Relaxed crystal structures

KInP2S7 (C2), relaxed in r2SCAN:
{"group": "C2", "cell": {"a": 8.8, "b": 10.091, "c": 6.418, "beta": 98.21}, "sites": [["K", "2a", 0, 0, 0], ["In", "2b", 0, 0.5851, 0.5], ["P", "4c", 0.2003, 0.2473, 0.586], ["S", "2b", 0, 0.1257, 0.5], ["S", "4c", 0.1493, 0.4097, 0.7482], ["S", "4c", 0.1722, 0.6249, 0.2073], ["S", "4c", 0.1975, 0.7723, 0.672]]}

In3GaP4 (Pmn21), relaxed in r2SCAN:
{"group": "Pmn2_1", "cell": {"a": 8.172, "b": 7.072, "c": 6.718}, "sites": [["Ga", "2a", 0, 0.8313, 0], ["In", "2a", 0, 0.1602, 0.5002], ["In", "4b", 0.249, 0.3309, 0.0013], ["P", "2a", 0, 0.8279, 0.3536], ["P", "2a", 0, 0.1465, 0.8814], ["P", "4b", 0.2623, 0.3262, 0.3821]]}
